Relaxed point defects in Bi7Ta3O18 (P1)

Each is one defect in a periodic cell, named by the atoms that it adds and removes. Nearby atoms may have rearranged, and its site needn't be the most stable one. Unless it was free, the lattice is the bulk crystal's, which may come from another functional.

V in place of one Bi atom (Bi27O72Ta12V, charge -2, atomic moments summing to 1.9 μB), relaxed in HSE06:
112
Lattice="-6.6452 -7.6147 0.0371 -6.6654 7.6114 0.032 1.1461 3.792 -16.2097" pbc="T T T"
Bi -12.086 3.825 -16.138
Bi -2.349 5.645 -16.062
Bi -2.304 1.748 -15.986
Bi -9.056 1.882 -15.973
Bi -8.908 5.772 -15.876
O -7.584 7.617 -15.619
O -4.442 5.937 -15.254
O -4.426 -1.623 -15.234
O -7.256 -0.013 -15.195
O -4.398 1.549 -15.216
O -1.233 3.835 -15.156
O -4.449 9.177 -15.212
O -7.856 3.81 -15.079
O -2.347 6.007 -13.734
O -9.019 1.571 -13.6
O -2.313 1.613 -13.638
O -10.669 3.769 -13.586
O -3.974 3.78 -13.609
O -8.996 5.963 -13.635
Ta -4.336 -1.929 -13.151
Bi -7.481 -0.049 -13.168
Ta -4.341 1.869 -13.187
Ta -4.295 5.663 -13.162
Ta -10.98 1.896 -13.111
O -6.221 2.246 -13.069
Bi -1.23 3.751 -13.077
O -6.245 9.837 -13.055
O -6.227 -2.285 -13.036
O -4.752 -0.03 -12.958
Bi -7.829 3.805 -13.006
O -6.194 5.311 -12.968
Bi -7.26 7.612 -12.99
O -4.755 7.586 -12.977
O -3.783 -2.18 -11.372
O -3.649 5.476 -11.407
O -10.529 2.11 -11.273
O -3.862 2.104 -11.347
O -2.864 -0.01 -9.866
O -1.391 2.338 -9.788
O -8.016 5.315 -9.808
O -9.54 -0.003 -9.708
O -8.07 2.279 -9.652
Bi -6.35 3.87 -9.66
Bi -6.965 7.509 -9.713
Bi -6.4 -3.734 -9.579
O -8.004 -2.238 -9.603
Ta -3.272 -1.912 -9.463
Bi -6.691 -0.021 -9.465
Ta -3.227 1.882 -9.511
Ta -9.91 1.87 -9.428
Ta -3.315 5.724 -9.439
O -5.292 5.942 -9.309
O -5.208 -1.583 -9.11
O -3.616 3.791 -9.081
O -10.249 3.817 -9.006
O -11.93 1.566 -8.904
O -5.199 1.573 -8.93
O -2.844 -1.53 -7.588
O -6.474 3.721 -7.568
O -6.437 -3.799 -7.477
O -9.773 -1.576 -7.474
O -2.9 1.519 -7.55
O -7.018 0.053 -7.43
O -9.779 1.594 -7.409
Bi -12.128 1.745 -6.683
O -6.983 7.622 -6.7
Bi -5.488 2.001 -6.594
Bi -2.181 3.693 -6.648
Bi -8.787 3.851 -6.626
V -2.263 -0.006 -6.511
Bi -8.859 -0.067 -6.216
Bi -5.474 -2.065 -6.141
Bi -5.767 5.84 -6.106
O -4.114 -3.732 -5.701
O -4.183 3.624 -5.745
O -7.736 -2.266 -5.354
O -3.842 -0.113 -5.418
O -11.13 -0.05 -5.417
O -7.613 2.353 -5.347
O -7.915 5.446 -5.25
O -1.346 2.219 -5.229
O -5.585 -2.264 -3.882
O -7.133 0.019 -3.836
O -5.635 5.438 -3.845
O -5.617 -5.378 -3.574
O -0.559 0.014 -3.632
O -5.558 2.225 -3.553
O -9.453 1.576 -3.352
Ta -7.509 1.88 -3.382
Ta -0.928 1.902 -3.369
Bi -4.074 3.791 -3.364
Bi -4.068 -3.862 -3.318
Ta -7.565 -1.884 -3.334
Bi -4.318 0.058 -3.291
O -9.419 -1.46 -3.219
Bi -11.087 0.063 -3.209
Ta -7.64 5.735 -3.247
O -7.819 -3.769 -2.877
O -2.801 -1.554 -2.925
O -2.828 1.619 -2.925
O -7.787 3.808 -2.872
O -7.041 -1.534 -1.518
O -7.3 1.547 -1.435
O -7.077 5.978 -1.383
O -7.165 -5.998 -1.332
O -4.433 -3.797 -1.085
O -4.442 3.923 -1.14
O -4.558 0.134 -0.777
O -11.198 -0.119 -0.671
Bi -6.574 -3.868 -0.364
Bi -6.607 3.814 -0.419
Bi -6.573 0.026 -0.031
